Relaxed structures from a DFT study of interstitial H near the interface of nitrided SiO2 on the polar faces of 4H-SiC

They can include metastable forms and reference structures, such as a clean host or a free molecule. Learned potentials proposed many of the starting structures, and made any amorphous part.

A periodic cell (C166H7N26O124Si244, net moment 1 μB), relaxed in HSE06:
567
Lattice="10.6704 11.089 0 -11.524 11.089 0 -0.4669 -0.38 26.8402" pbc="T T T"
C -3.533 11.788 0.561
C 7.564 11.788 0.56
C 3.29 7.291 0.706
C 0.206 7.943 0.695
C -9.491 13.149 0.729
C 1.606 13.148 0.731
C 2.863 18.38 0.705
C -0.221 19.032 0.694
C -0.966 2.938 0.819
C -4.759 6.516 0.766
C -1.392 14.027 0.82
C -5.186 17.605 0.766
C 1.216 5.058 0.885
N -2.722 8.785 0.912
N 8.375 8.785 0.911
N -5.689 9.565 0.893
N 5.407 9.565 0.894
N -0.551 10.968 0.921
N 10.546 10.968 0.919
N -6.515 12.465 0.948
N 4.582 12.464 0.95
C 0.79 16.146 0.884
N -1.848 5.822 1.031
N -8.645 10.248 0.963
N 2.452 10.248 0.965
N -4.427 14.696 0.995
N 6.671 14.695 0.995
N -7.328 15.372 0.997
N 3.77 15.371 0.997
N -2.275 16.911 1.03
Si -6.069 7.853 1.304
Si 5.027 7.853 1.306
Si 1.993 8.549 1.349
Si -1.05 9.286 1.316
Si -3.992 10.006 1.277
Si 7.104 10.006 1.276
Si -1.792 12.221 1.328
Si 9.305 12.221 1.326
Si 1.567 19.637 1.347
Si -1.477 20.375 1.314
Si 0.767 3.331 1.443
Si 2.947 5.516 1.444
Si -3.05 7.075 1.423
Si -6.956 10.757 1.384
Si 4.14 10.757 1.386
Si -9.945 11.412 1.377
Si 1.152 11.412 1.379
Si -4.84 12.99 1.371
Si 6.257 12.99 1.371
Si -7.762 13.677 1.384
Si 3.336 13.677 1.385
Si 0.341 14.42 1.444
Si 2.521 16.605 1.443
Si -3.477 18.164 1.421
Si -2.32 4.135 1.453
Si -0.16 6.248 1.486
Si -2.747 15.224 1.453
Si -5.68 15.866 1.456
Si 5.417 15.865 1.456
Si -0.587 17.336 1.484
C -6.103 7.772 3.215
C 4.993 7.773 3.216
C 1.992 8.496 3.244
C -0.971 9.237 3.225
C -3.967 10.029 3.202
C 7.129 10.029 3.2
C -1.84 12.221 3.229
C 9.257 12.222 3.227
C 1.566 19.584 3.241
C -1.398 20.326 3.223
C 0.748 3.333 3.307
C -2.265 4.087 3.317
C 2.883 5.564 3.31
C -0.119 6.287 3.334
C -3.119 7.056 3.295
C -6.954 10.732 3.266
C 4.142 10.732 3.269
C -9.945 11.467 3.264
C 1.152 11.467 3.266
C -4.812 12.944 3.259
C 6.285 12.944 3.259
C -7.81 13.68 3.275
C 3.287 13.679 3.276
C 0.321 14.421 3.308
C -2.692 15.176 3.317
C -5.667 15.917 3.319
C 5.43 15.917 3.319
C 2.457 16.652 3.309
C -0.546 17.375 3.332
C -3.546 18.145 3.293
Si 0.3 1.605 3.894
Si 2.455 3.829 3.925
Si -0.549 4.56 3.935
Si -3.54 5.328 3.935
Si 4.584 6.063 3.919
Si 1.591 6.786 3.921
Si -1.408 7.538 3.918
Si -4.398 8.298 3.873
Si 6.699 8.298 3.873
Si -7.387 9.005 3.875
Si 3.709 9.005 3.877
Si 0.722 9.738 3.885
Si -2.259 10.486 3.858
Si 8.838 10.486 3.855
Si -5.247 11.229 3.892
Si 5.85 11.229 3.892
Si -8.236 11.958 3.903
Si 2.86 11.958 3.906
Si -0.126 12.693 3.897
Si -3.116 13.441 3.903
Si 7.981 13.44 3.902
Si -6.096 14.178 3.911
Si 5.001 14.178 3.911
Si 2.028 14.918 3.925
Si -0.976 15.649 3.935
Si -3.967 16.417 3.935
Si 4.157 17.152 3.918
Si 1.164 17.874 3.918
Si -1.835 18.626 3.915
Si 0.296 20.827 3.882
C 0.298 1.608 5.782
C 2.448 3.834 5.806
C -0.548 4.569 5.811
C -3.54 5.325 5.813
C 4.58 6.063 5.803
C 1.588 6.791 5.808
C -1.41 7.537 5.801
C -4.402 8.283 5.779
C 6.694 8.283 5.779
C -7.385 9.004 5.778
C 3.71 9.003 5.782
C 0.727 9.735 5.781
C -2.261 10.479 5.762
C 8.834 10.481 5.758
C -5.248 11.226 5.79
C 5.848 11.226 5.79
C -8.232 11.963 5.792
C 2.863 11.962 5.797
C -0.127 12.696 5.787
C -3.112 13.439 5.793
C 7.985 13.439 5.793
C -6.091 14.182 5.797
C 5.006 14.182 5.798
C 2.021 14.923 5.806
C -0.975 15.657 5.811
C -3.967 16.413 5.812
C 4.154 17.152 5.803
C 1.16 17.877 5.803
C -1.837 18.624 5.797
C 0.3 20.824 5.778
Si 0.736 3.334 6.413
Si -2.264 4.083 6.411
Si 2.876 5.563 6.42
Si -0.128 6.304 6.415
Si -3.119 7.05 6.423
Si -6.102 7.784 6.423
Si 4.994 7.784 6.423
Si 2.008 8.513 6.427
Si -0.98 9.258 6.416
Si -3.969 9.998 6.411
Si 7.129 9.999 6.41
Si -6.956 10.728 6.418
Si 4.141 10.728 6.417
Si -9.942 11.462 6.393
Si 1.154 11.458 6.403
Si -1.834 12.198 6.398
Si 9.263 12.197 6.398
Si -4.817 12.948 6.421
Si 6.28 12.948 6.421
Si -7.795 13.688 6.416
Si 3.301 13.688 6.416
Si 0.309 14.423 6.413
Si -2.691 15.173 6.411
Si -5.672 15.912 6.426
Si 5.425 15.912 6.427
Si 2.449 16.651 6.42
Si -0.555 17.393 6.415
Si -3.545 18.139 6.423
Si 1.584 19.599 6.418
Si -1.41 20.346 6.407
C -1.407 1.103 8.276
C 0.736 3.339 8.294
C -2.27 4.089 8.282
C -5.249 4.821 8.314
C 2.879 5.563 8.297
C -0.133 6.31 8.29
C -3.115 7.045 8.315
C -6.101 7.777 8.313
C 4.992 7.778 8.313
C -9.077 8.498 8.306
C 2.005 8.511 8.324
C -0.978 9.261 8.308
C -3.97 9.995 8.304
C 7.124 9.996 8.304
C -6.959 10.726 8.314
C 4.138 10.727 8.313
C -9.936 11.471 8.264
C 1.157 11.453 8.281
C -1.834 12.193 8.276
C -4.818 12.951 8.31
C 6.279 12.951 8.31
C -7.788 13.694 8.293
C 3.307 13.691 8.293
C 0.31 14.426 8.294
C -2.697 15.179 8.282
C -5.676 15.91 8.314
C 2.453 16.648 8.297
C -0.559 17.4 8.29
C -3.545 18.133 8.315
C -1.423 20.345 8.291
Si -1.005 2.836 8.864
Si -3.966 3.593 8.936
Si 1.164 5.098 8.889
Si -1.828 5.805 8.932
Si -4.823 6.546 8.945
Si -2.685 8.773 8.939
Si 8.407 8.772 8.937
Si -5.678 9.496 8.946
Si 5.419 9.495 8.947
Si -11.631 10.975 8.931
Si -0.543 10.984 8.934
Si -3.537 11.718 8.934
Si 7.561 11.718 8.933
Si -6.527 12.453 8.939
Si 4.571 12.454 8.939
Si -9.487 13.172 8.885
Si 1.609 13.167 8.886
Si -1.431 13.927 8.865
Si -4.392 14.682 8.936
Si -7.379 15.416 8.949
Si 3.718 15.414 8.949
Si 0.737 16.187 8.889
Si -2.254 16.895 8.932
Si -5.252 17.635 8.945
Si -0.131 19.125 8.949
Si -7.805 7.275 8.955
Si 3.288 7.279 8.957
Si 0.292 8.022 8.952
Si -8.68 10.231 8.951
Si 2.429 10.235 8.955
H -10.368 9.753 9.77
C -1.013 2.837 10.713
C 1.166 5.109 10.749
C -9.477 13.157 10.747
C 1.62 13.155 10.746
C -1.439 13.924 10.712
C -3.959 3.598 10.829
C -1.825 5.802 10.833
C -4.821 6.545 10.839
C -2.682 8.78 10.832
C -5.682 9.484 10.847
C 5.413 9.484 10.846
C -0.535 10.993 10.838
C -3.535 11.723 10.83
C 7.56 11.723 10.83
C -6.53 12.456 10.834
C 4.565 12.455 10.833
C -4.386 14.687 10.829
C 0.74 16.196 10.75
C -2.253 16.889 10.834
C -5.249 17.634 10.839
C -3.112 19.869 10.832
C -7.816 7.268 10.863
C 3.28 7.27 10.862
C 0.279 8.018 10.859
C -8.668 10.23 10.879
C 2.423 10.229 10.864
C -11.637 10.997 10.852
C -7.376 15.418 10.857
C 3.721 15.417 10.857
C -0.149 19.101 10.872
Si 0.732 3.336 11.14
Si 0.306 14.423 11.139
Si -1.396 1.152 11.438
Si -2.232 4.066 11.435
Si -3.106 7.049 11.433
Si -1.815 12.233 11.433
Si -4.823 12.963 11.438
Si 6.271 12.964 11.438
Si -2.658 15.152 11.435
Si -3.534 18.137 11.434
Si -5.232 4.822 11.477
Si 2.844 5.541 11.489
Si -0.121 6.277 11.487
Si -6.11 7.751 11.493
Si 4.985 7.751 11.492
Si -9.108 8.489 11.498
Si 1.984 8.495 11.484
Si -0.979 9.282 11.473
Si -3.977 10.001 11.452
Si 7.117 10.001 11.452
Si -6.948 10.729 11.465
Si 4.139 10.726 11.459
Si -9.932 11.492 11.516
Si 1.163 11.484 11.5
Si -7.819 13.691 11.46
Si 3.277 13.689 11.459
Si -5.658 15.912 11.477
Si 2.418 16.628 11.49
Si -0.55 17.356 11.493
Si -1.414 20.368 11.487
C 0.733 3.329 12.864
C 0.306 14.418 12.863
C -1.372 1.174 13.335
C -3.098 7.061 13.296
C -3.988 10.011 13.337
C 7.107 10.011 13.337
C 4.135 10.713 13.349
C -1.797 12.261 13.331
C -4.841 12.975 13.307
C 6.255 12.976 13.306
C -3.525 18.149 13.298
C -2.194 4.052 13.352
C -5.191 4.833 13.391
C 2.823 5.503 13.426
C -0.129 6.253 13.439
C -6.129 7.722 13.414
C 4.967 7.722 13.412
C -9.13 8.482 13.378
C 1.966 8.485 13.368
C -0.986 9.315 13.381
C -6.96 10.713 13.355
C -7.837 13.703 13.369
C 3.26 13.702 13.367
C -2.621 15.139 13.352
C -5.618 15.922 13.391
C 2.396 16.59 13.427
C -0.556 17.339 13.445
C -1.415 20.403 13.391
C -9.933 11.509 13.497
C 1.164 11.507 13.487
Si 0.356 1.844 13.891
Si -2.694 2.361 13.922
Si 2.209 3.738 13.879
Si -0.374 4.384 13.89
Si -3.432 5.334 13.918
Si -7.413 8.983 13.931
Si 3.682 8.983 13.924
Si -2.295 10.556 13.94
Si 8.798 10.558 13.944
Si -5.268 11.253 13.943
Si 5.825 11.253 13.941
Si -0.069 12.929 13.886
Si -3.117 13.448 13.92
Si 1.782 14.824 13.879
Si -0.801 15.469 13.893
Si -3.858 16.422 13.919
Si -1.42 7.585 13.952
Si -4.397 8.266 13.964
Si 6.698 8.265 13.964
Si -8.188 11.981 14.005
Si 2.906 11.979 14
Si -6.103 14.219 13.987
Si 4.993 14.219 13.986
Si -1.848 18.671 13.957
Si -6.546 5.961 14.053
Si 4.551 5.962 14.052
Si 1.565 6.734 14.08
Si -10.38 9.744 14.069
Si 0.717 9.745 14.062
Si 1.139 17.819 14.086
C 0.732 3.304 15.177
C 0.306 14.386 15.176
H -4.383 8.263 15.444
H 6.713 8.261 15.444
O -3.134 5.459 15.53
O 3.483 8.942 15.546
O -3.56 16.545 15.531
O -2.713 2.195 15.56
O -7.613 8.941 15.552
O -2.548 10.743 15.573
O 8.543 10.745 15.577
O -7.881 12.064 15.627
O 3.211 12.063 15.622
O -3.134 13.282 15.559
O 4.549 5.674 15.692
N -1.59 7.782 15.664
N -5.222 11.507 15.685
N 5.869 11.507 15.683
N -6.149 14.198 15.748
N 4.944 14.197 15.748
O 4.123 16.764 15.693
N -2.017 18.868 15.669
N 0.735 9.431 15.807
N 0.308 20.517 15.813
N 1.63 6.8 15.859
N 1.204 17.886 15.864
Si -3.601 11.848 16.185
Si 7.489 11.851 16.186
H 0.717 3.277 16.265
Si -8.969 8.439 16.287
Si 2.127 8.442 16.282
Si -6.465 12.561 16.288
Si 4.625 12.56 16.285
H 0.29 14.356 16.264
Si -2.104 6.326 16.425
Si -2.531 17.411 16.428
O -0.735 5.451 16.694
Si -0.617 8.781 16.691
Si -6.509 15.587 16.731
Si 4.587 15.586 16.731
O -1.16 16.536 16.698
Si -1.044 19.866 16.696
Si 0.611 6.264 17.175
Si 0.184 17.35 17.18
O -4.97 5.178 17.705
O -2.871 6.772 17.745
O 0.029 7.689 17.716
O -5.398 16.269 17.706
O -3.296 17.856 17.749
O -0.398 18.775 17.721
O -8.519 8.44 17.815
O 2.579 8.443 17.81
O -1.311 9.703 17.823
O -3.608 11.959 17.764
O 7.481 11.964 17.764
O -7.595 15.022 17.839
O 3.502 15.023 17.84
O -1.742 20.788 17.826
O -6.616 12.611 17.903
O 4.473 12.609 17.901
Si -4.214 6.347 18.52
Si -4.642 17.436 18.522
O 1.155 5.664 18.604
O 0.728 16.75 18.608
O -5.13 7.672 18.696
O 5.97 7.673 18.697
O 0.286 0.66 18.825
O -0.148 11.754 18.831
Si -7.523 13.676 18.752
Si 3.57 13.676 18.752
O -9.005 13.076 18.957
O 2.087 13.081 18.958
Si -1.081 10.479 19.216
Si -1.506 21.57 19.215
Si 2.464 8.862 19.348
O -5.068 10.336 19.308
O 6.033 10.337 19.311
Si -3.901 11.466 19.263
Si 7.195 11.471 19.264
Si -8.632 8.858 19.354
O -9.024 10.425 19.387
O 2.069 10.428 19.38
Si -9.8 11.834 19.569
Si 1.294 11.837 19.569
Si -5.561 8.837 19.735
Si 5.535 8.839 19.735
O -2.525 10.831 19.772
O 8.577 10.845 19.771
O -3.65 5.805 19.925
O -4.079 16.894 19.928
Si 0.682 6.382 20.023
O -7.151 8.772 19.976
O 3.945 8.777 19.971
Si 0.255 17.468 20.026
O -0.953 6.208 20.121
O 1.429 7.842 20.079
O -4.109 12.808 20.133
O 6.984 12.812 20.133
O -1.38 17.296 20.124
O 1.002 18.929 20.084
O -6.905 13.876 20.223
O 4.19 13.873 20.222
O -0.376 9.831 20.563
O -0.804 20.921 20.563
Si -2.289 5.508 20.748
Si -2.717 16.595 20.749
O -2.598 14.967 20.85
O -2.173 3.88 20.852
O -4.882 8.464 21.143
O 6.209 8.464 21.145
O -10.108 11.972 21.166
O 0.992 11.97 21.168
Si -3.183 2.701 21.332
Si -3.607 13.788 21.331
O 1.191 5.675 21.394
O 0.764 16.759 21.396
Si -6.395 13.698 21.742
Si 4.699 13.698 21.741
Si -10.888 10.697 21.829
Si 0.21 10.695 21.829
O -4.977 14.468 21.885
O 6.117 14.47 21.886
O -2.529 6.109 22.218
O -3.478 10.412 22.162
O 7.621 10.41 22.158
O -6.08 12.164 22.172
O 5.016 12.164 22.173
O -2.956 17.194 22.221
O -2.462 1.832 22.495
Si -4.481 9.205 22.502
Si 6.617 9.205 22.502
O -2.885 12.921 22.496
O -0.569 0.069 22.774
O -9.836 9.935 22.798
O 1.262 9.933 22.799
O -0.995 11.156 22.774
O -7.528 14.208 22.756
O 3.565 14.207 22.755
Si 1.294 5.78 22.998
Si -2.552 11.419 23.004
Si 8.543 11.419 23.002
Si 0.866 16.868 23
O -5.761 9.816 23.264
O 5.34 9.818 23.268
O -3.752 8.147 23.432
O 7.346 8.146 23.431
O 1.843 4.367 23.522
Si -3.362 6.596 23.491
O 2.338 6.917 23.461
Si -6.231 11.327 23.548
Si 4.866 11.328 23.549
O 1.415 15.456 23.528
Si -3.79 17.684 23.491
O 1.91 18.006 23.461
O -4.694 5.7 23.687
O -5.123 16.789 23.687
O -0.09 6.108 23.753
O -0.519 17.197 23.753
O -7.79 11.304 23.882
O 3.307 11.303 23.883
Si 3.189 3.664 24.033
Si 2.762 14.752 24.034
Si -9.059 10.366 24.16
Si 2.037 10.365 24.161
O -2.903 11.104 24.569
O 8.19 11.103 24.567
O -6.514 7.316 24.683
O 4.583 7.318 24.685
O 4.195 4.686 24.778
Si -5.805 5.865 24.837
Si 5.291 5.867 24.837
O -2.452 6.534 24.804
Si -8.108 7.526 24.797
Si 2.989 7.526 24.798
O -5.377 11.955 24.793
O 5.718 11.959 24.794
O 3.771 15.772 24.778
O -2.88 17.621 24.805
O -8.539 9.057 24.925
O 2.556 9.056 24.927
Si -0.969 6.047 25.11
O -10.006 11.233 25.132
O 1.09 11.232 25.132
O -8.877 13.635 25.07
O 2.221 13.633 25.071
Si -1.397 17.135 25.11
O -0.046 2.17 25.232
O -0.472 13.258 25.233
O -2.816 2.36 25.367
O -3.243 13.449 25.368
O -1.12 4.47 25.489
Si -3.916 11.951 25.525
Si 7.18 11.952 25.524
O -1.547 15.559 25.489
Si 1.432 1.661 25.692
Si 1.005 12.749 25.693
Si -1.358 2.911 25.843
Si -1.785 14 25.844
O 2.545 6.719 26.142
O -0.297 7.138 26.143
O 2.119 17.808 26.141
O -0.724 18.227 26.142
O -4.993 5.876 26.225
O -5.422 16.965 26.226
H 0.789 4.685 26.636
H 0.362 15.771 26.635
